Relaxed structures: V8Au

Films of V8Au with (100) faces were cut to different thicknesses. Each has the bulk's composition, and bare surfaces. The in-plane lattice was held at the bulk's, and all atoms relaxed.

The (100) surface of V8Au (I4/mmm), 4.4 Å film, relaxed in r2SCAN:
9
Lattice="8.9229 0 0 0 3.0864 0 0 0 16.0936" pbc="T T F"
V 0 0 6.586
V 2.634 0 6.771
V 6.289 0 6.771
V 1.37 1.543 8.047
Au 4.461 1.543 8.047
V 7.553 1.543 8.047
V 2.634 0 9.322
V 6.289 0 9.322
V 0 0 9.507

The (100) surface of V8Au (I4/mmm), 4.4 Å film, relaxed in PBEsol:
9
Lattice="8.8653 0 0 0 3.0593 0 0 0 16.0936" pbc="T T F"
V 0 0 6.58
V 2.609 0 6.763
V 6.256 0 6.763
V 1.357 1.53 8.047
Au 4.433 1.53 8.047
V 7.508 1.53 8.047
V 2.609 0 9.33
V 6.256 0 9.33
V 0 0 9.513

The (100) surface of V8Au (I4/mmm), 8.9 Å film, spin-polarized, relaxed in r2SCAN (doubtful):
18
Lattice="8.9229 0 0 0 3.0864 0 0 0 20.5262" pbc="T T F"
V 2.602 0 6.482
V 6.321 0 6.482
V 0 0 6.655
Au 4.461 1.543 7.85
V 1.449 1.543 8.113
V 7.474 1.543 8.113
V 2.934 0 9.543
V 5.989 0 9.543
V 0 0 9.61
V 4.461 1.543 10.916
V 1.527 1.543 10.984
V 7.396 1.543 10.984
V 3.012 0 12.413
V 5.911 0 12.413
Au 0 0 12.676
V 4.461 1.543 13.871
V 1.859 1.543 14.044
V 7.064 1.543 14.044

The (100) surface of V8Au (I4/mmm), 8.9 Å film, spin-polarized, relaxed in PBEsol:
18
Lattice="8.8653 0 0 0 3.0593 0 0 0 20.5262" pbc="T T F"
V 0 0 6.629
V 2.473 0 6.64
V 6.392 0 6.64
Au 4.433 1.53 7.846
V 1.421 1.53 8.134
V 7.445 1.53 8.134
V 2.919 0 9.545
V 5.946 0 9.545
V 0 0 9.602
V 4.433 1.53 10.924
V 1.513 1.53 10.981
V 7.352 1.53 10.981
V 3.012 0 12.392
V 5.853 0 12.392
Au 0 0 12.68
V 1.959 1.53 13.887
V 4.433 1.53 13.897
V 6.906 1.53 13.887

The (100) surface of V8Au (I4/mmm), 13.3 Å film, relaxed in r2SCAN:
27
Lattice="8.9229 0 0 0 3.0864 0 0 0 24.9589" pbc="T T F"
V 0 0 6.508
V 2.472 0 6.641
V 6.451 0 6.641
Au 4.461 1.543 7.807
V 1.424 1.543 8.064
V 7.499 1.543 8.064
V 0 0 9.513
V 2.964 0 9.544
V 5.959 0 9.544
V 1.589 1.543 10.931
V 7.334 1.543 10.931
V 4.461 1.543 11.013
Au 0 0 12.479
V 2.983 0 12.479
V 5.939 0 12.479
V 4.461 1.543 13.946
V 1.589 1.543 14.028
V 7.334 1.543 14.028
V 0 0 15.446
V 2.964 0 15.414
V 5.959 0 15.414
V 1.424 1.543 16.895
V 7.499 1.543 16.895
Au 4.461 1.543 17.152
V 2.472 0 18.317
V 6.451 0 18.317
V 0 0 18.451

The (100) surface of V8Au (I4/mmm), 13.3 Å film, relaxed in PBEsol:
27
Lattice="8.8653 0 0 0 3.0593 0 0 0 24.9589" pbc="T T F"
V 0 0 6.562
V 2.43 0 6.654
V 6.435 0 6.654
Au 4.433 1.53 7.811
V 1.419 1.53 8.104
V 7.446 1.53 8.104
V 0 0 9.549
V 2.95 0 9.552
V 5.915 0 9.552
V 1.585 1.53 10.945
V 7.28 1.53 10.945
V 4.433 1.53 11.02
Au 0 0 12.479
V 2.964 0 12.479
V 5.902 0 12.479
V 4.433 1.53 13.939
V 1.585 1.53 14.014
V 7.28 1.53 14.014
V 0 0 15.409
V 2.95 0 15.406
V 5.915 0 15.406
V 1.419 1.53 16.855
V 7.446 1.53 16.855
Au 4.433 1.53 17.148
V 2.43 0 18.305
V 6.435 0 18.305
V 0 0 18.397

The (100) surface of V8Au (I4/mmm), 17.7 Å film, relaxed in r2SCAN:
36
Lattice="8.9229 0 0 0 3.0864 0 0 0 29.3916" pbc="T T F"
V 0 0 6.506
V 2.479 0 6.633
V 6.443 0 6.633
Au 4.461 1.543 7.809
V 1.424 1.543 8.055
V 7.499 1.543 8.055
V 0 0 9.507
V 2.961 0 9.538
V 5.962 0 9.538
V 1.592 1.543 10.926
V 7.331 1.543 10.926
V 4.461 1.543 10.978
Au 0 0 12.463
V 2.99 0 12.45
V 5.933 0 12.45
V 4.461 1.543 13.917
V 1.549 1.543 14.031
V 7.374 1.543 14.031
V 2.912 0 15.36
V 6.01 0 15.36
V 0 0 15.475
V 1.472 1.543 16.942
Au 4.461 1.543 16.928
V 7.451 1.543 16.942
V 0 0 18.413
V 2.87 0 18.466
V 6.053 0 18.466
V 1.501 1.543 19.854
V 4.461 1.543 19.884
V 7.422 1.543 19.854
V 3.037 0 21.336
V 5.885 0 21.336
Au 0 0 21.583
V 1.982 1.543 22.759
V 6.941 1.543 22.759
V 4.461 1.543 22.886

The (100) surface of V8Au (I4/mmm), 17.7 Å film, relaxed in PBEsol:
36
Lattice="8.8653 0 0 0 3.0593 0 0 0 29.3916" pbc="T T F"
V 0 0 6.572
V 2.435 0 6.658
V 6.43 0 6.658
Au 4.433 1.53 7.823
V 1.418 1.53 8.109
V 7.447 1.53 8.109
V 0 0 9.56
V 2.948 0 9.557
V 5.918 0 9.557
V 1.588 1.53 10.955
V 4.433 1.53 10.998
V 7.277 1.53 10.955
Au 0 0 12.48
V 2.967 0 12.463
V 5.898 0 12.463
V 4.433 1.53 13.923
V 1.541 1.53 14.036
V 7.325 1.53 14.036
V 2.892 0 15.355
V 5.973 0 15.355
V 0 0 15.469
V 1.466 1.53 16.929
Au 4.433 1.53 16.911
V 7.4 1.53 16.929
V 0 0 18.394
V 2.844 0 18.437
V 6.021 0 18.437
V 1.485 1.53 19.834
V 4.433 1.53 19.831
V 7.38 1.53 19.834
V 3.015 0 21.282
V 5.851 0 21.282
Au 0 0 21.569
V 1.997 1.53 22.734
V 6.868 1.53 22.734
V 4.433 1.53 22.82
